Relaxed structures: AgAl3As2Se2

In AgAl3As2Se2, every Al atom was replaced by Sc or In. Each began in the structure of AgAl3As2Se2, and the atoms and the lattice relaxed within its symmetry.

AgAl3As2Se2 (P-4m2), relaxed in WC (GPAW):
{"group": "P-4m2", "cell": {"a": 3.996, "c": 11.818}, "sites": [["Ag", "1a", 0, 0, 0], ["Al", "1d", 0, 0, 0.5], ["Al", "2f", 0.5, 0.5, 0.2595], ["As", "2g", 0, 0.5, 0.3792], ["Se", "2g", 0, 0.5, 0.8582]]}

AgAl3As2Se2 (P-4m2), relaxed in r2SCAN+SOC (our DFT code):
{"group": "P-4m2", "cell": {"a": 3.991, "c": 11.951}, "sites": [["Ag", "1a", 0, 0, 0], ["Al", "1d", 0, 0, 0.5], ["Al", "2f", 0.5, 0.5, 0.2621], ["As", "2g", 0, 0.5, 0.3806], ["Se", "2g", 0, 0.5, 0.8536]]}

AgAl3As2Se2 (P-4m2), relaxed in rMS-RPBEl (VASP):
{"group": "P-4m2", "cell": {"a": 4.027, "c": 12.01}, "sites": [["Ag", "1a", 0, 0, 0], ["Al", "1d", 0, 0, 0.5], ["Al", "2f", 0.5, 0.5, 0.2615], ["As", "2g", 0, 0.5, 0.3802], ["Se", "2g", 0, 0.5, 0.8548]]}

AgAl3As2Se2 (P-4m2), relaxed in N12-SX (VASP):
{"group": "P-4m2", "cell": {"a": 3.987, "c": 11.952}, "sites": [["Ag", "1a", 0, 0, 0], ["Al", "1d", 0, 0, 0.5], ["Al", "2f", 0.5, 0.5, 0.2624], ["As", "2g", 0, 0.5, 0.3808], ["Se", "2g", 0, 0.5, 0.853]]}

AgAl3As2Se2 (P-4m2), relaxed in LDA (SIESTA):
{"group": "P-4m2", "cell": {"a": 3.976, "c": 11.773}, "sites": [["Ag", "1a", 0, 0, 0], ["Al", "1d", 0, 0, 0.5], ["Al", "2f", 0.5, 0.5, 0.2597], ["As", "2g", 0, 0.5, 0.3792], ["Se", "2g", 0, 0.5, 0.8581]]}

AgSc3As2Se2 (P-4m2), relaxed in PBEsol (our DFT code):
{"group": "P-4m2", "cell": {"a": 4.304, "c": 11.662}, "sites": [["Ag", "1a", 0, 0, 0], ["As", "2g", 0, 0.5, 0.3728], ["Sc", "1d", 0, 0, 0.5], ["Sc", "2f", 0.5, 0.5, 0.245], ["Se", "2g", 0, 0.5, 0.8737]]}

AgSc3As2Se2 (P-4m2), relaxed in WC (GPAW):
{"group": "P-4m2", "cell": {"a": 4.308, "c": 11.651}, "sites": [["Ag", "1a", 0, 0, 0], ["As", "2g", 0, 0.5, 0.3728], ["Sc", "1d", 0, 0, 0.5], ["Sc", "2f", 0.5, 0.5, 0.2451], ["Se", "2g", 0, 0.5, 0.8734]]}

AgSc3As2Se2 (P-4m2), relaxed in r2SCAN+SOC (our DFT code):
{"group": "P-4m2", "cell": {"a": 4.317, "c": 11.968}, "sites": [["Ag", "1a", 0, 0, 0], ["As", "2g", 0, 0.5, 0.3735], ["Sc", "1d", 0, 0, 0.5], ["Sc", "2f", 0.5, 0.5, 0.2467], ["Se", "2g", 0, 0.5, 0.8707]]}

AgSc3As2Se2 (P-4m2), relaxed in rMS-RPBEl (VASP):
{"group": "P-4m2", "cell": {"a": 4.37, "c": 12.043}, "sites": [["Ag", "1a", 0, 0, 0], ["As", "2g", 0, 0.5, 0.3732], ["Sc", "1d", 0, 0, 0.5], ["Sc", "2f", 0.5, 0.5, 0.246], ["Se", "2g", 0, 0.5, 0.8724]]}

AgSc3As2Se2 (P-4m2), relaxed in HSE06 (our DFT code):
{"group": "P-4m2", "cell": {"a": 4.321, "c": 12.037}, "sites": [["Ag", "1a", 0, 0, 0], ["As", "2g", 0, 0.5, 0.374], ["Sc", "1d", 0, 0, 0.5], ["Sc", "2f", 0.5, 0.5, 0.2476], ["Se", "2g", 0, 0.5, 0.869]]}

AgSc3As2Se2 (P-4m2), relaxed in LDA (SIESTA):
{"group": "P-4m2", "cell": {"a": 4.31, "c": 11.306}, "sites": [["Ag", "1a", 0, 0, 0], ["As", "2g", 0, 0.5, 0.3736], ["Sc", "1d", 0, 0, 0.5], ["Sc", "2f", 0.5, 0.5, 0.2462], ["Se", "2g", 0, 0.5, 0.8718]]}

AgIn3As2Se2 (P-4m2), relaxed in WC (GPAW):
{"group": "P-4m2", "cell": {"a": 4.276, "c": 12.156}, "sites": [["Ag", "1a", 0, 0, 0], ["As", "2g", 0, 0.5, 0.3742], ["In", "1d", 0, 0, 0.5], ["In", "2f", 0.5, 0.5, 0.2492], ["Se", "2g", 0, 0.5, 0.8773]]}

AgIn3As2Se2 (P-4m2), relaxed in r2SCAN+SOC (our DFT code):
{"group": "P-4m2", "cell": {"a": 4.289, "c": 12.311}, "sites": [["Ag", "1a", 0, 0, 0], ["As", "2g", 0, 0.5, 0.3752], ["In", "1d", 0, 0, 0.5], ["In", "2f", 0.5, 0.5, 0.2512], ["Se", "2g", 0, 0.5, 0.8733]]}

AgIn3As2Se2 (P-4m2), relaxed in rMS-RPBEl (VASP):
{"group": "P-4m2", "cell": {"a": 4.32, "c": 12.433}, "sites": [["Ag", "1a", 0, 0, 0], ["As", "2g", 0, 0.5, 0.3751], ["In", "1d", 0, 0, 0.5], ["In", "2f", 0.5, 0.5, 0.2507], ["Se", "2g", 0, 0.5, 0.8743]]}

AgIn3As2Se2 (P-4m2), relaxed in N12-SX (VASP):
{"group": "P-4m2", "cell": {"a": 4.286, "c": 12.335}, "sites": [["Ag", "1a", 0, 0, 0], ["As", "2g", 0, 0.5, 0.3756], ["In", "1d", 0, 0, 0.5], ["In", "2f", 0.5, 0.5, 0.2518], ["Se", "2g", 0, 0.5, 0.8721]]}

AgSc3As2Se2 (P-4m2), held on the lattice of AgAl3As2Se2, relaxed in r2SCAN (our DFT code):
{"group": "P-4m2", "cell": {"a": 3.991, "c": 11.954}, "sites": [["Ag", "1a", 0, 0, 0], ["As", "2g", 0, 0.5, 0.3729], ["Sc", "1d", 0, 0, 0.5], ["Sc", "2f", 0.5, 0.5, 0.2458], ["Se", "2g", 0, 0.5, 0.8751]]}

AgSc3As2Se2 (P-4m2), held on the lattice of AgAl3As2Se2, relaxed in PBEsol (our DFT code):
{"group": "P-4m2", "cell": {"a": 3.992, "c": 11.797}, "sites": [["Ag", "1a", 0, 0, 0], ["As", "2g", 0, 0.5, 0.3726], ["Sc", "1d", 0, 0, 0.5], ["Sc", "2f", 0.5, 0.5, 0.245], ["Se", "2g", 0, 0.5, 0.8766]]}

AgSc3As2Se2 (P-4m2), held on the lattice of AgAl3As2Se2, relaxed in WC (GPAW):
{"group": "P-4m2", "cell": {"a": 3.996, "c": 11.818}, "sites": [["Ag", "1a", 0, 0, 0], ["As", "2g", 0, 0.5, 0.3727], ["Sc", "1d", 0, 0, 0.5], ["Sc", "2f", 0.5, 0.5, 0.2451], ["Se", "2g", 0, 0.5, 0.8761]]}

AgSc3As2Se2 (P-4m2), held on the lattice of AgAl3As2Se2, relaxed in r2SCAN+SOC (our DFT code):
{"group": "P-4m2", "cell": {"a": 3.991, "c": 11.951}, "sites": [["Ag", "1a", 0, 0, 0], ["As", "2g", 0, 0.5, 0.3729], ["Sc", "1d", 0, 0, 0.5], ["Sc", "2f", 0.5, 0.5, 0.2458], ["Se", "2g", 0, 0.5, 0.8751]]}

AgSc3As2Se2 (P-4m2), held on the lattice of AgAl3As2Se2, relaxed in rMS-RPBEl (VASP):
{"group": "P-4m2", "cell": {"a": 4.027, "c": 12.009}, "sites": [["Ag", "1a", 0, 0, 0], ["As", "2g", 0, 0.5, 0.3724], ["Sc", "1d", 0, 0, 0.5], ["Sc", "2f", 0.5, 0.5, 0.2448], ["Se", "2g", 0, 0.5, 0.8774]]}

AgSc3As2Se2 (P-4m2), held on the lattice of AgAl3As2Se2, relaxed in HSE06 (our DFT code):
{"group": "P-4m2", "cell": {"a": 3.994, "c": 11.991}, "sites": [["Ag", "1a", 0, 0, 0], ["As", "2g", 0, 0.5, 0.3729], ["Sc", "1d", 0, 0, 0.5], ["Sc", "2f", 0.5, 0.5, 0.2458], ["Se", "2g", 0, 0.5, 0.8746]]}

AgSc3As2Se2 (P-4m2), held on the lattice of AgAl3As2Se2, relaxed in LDA (SIESTA):
{"group": "P-4m2", "cell": {"a": 3.976, "c": 11.773}, "sites": [["Ag", "1a", 0, 0, 0], ["As", "2g", 0, 0.5, 0.3735], ["Sc", "1d", 0, 0, 0.5], ["Sc", "2f", 0.5, 0.5, 0.2467], ["Se", "2g", 0, 0.5, 0.8739]]}
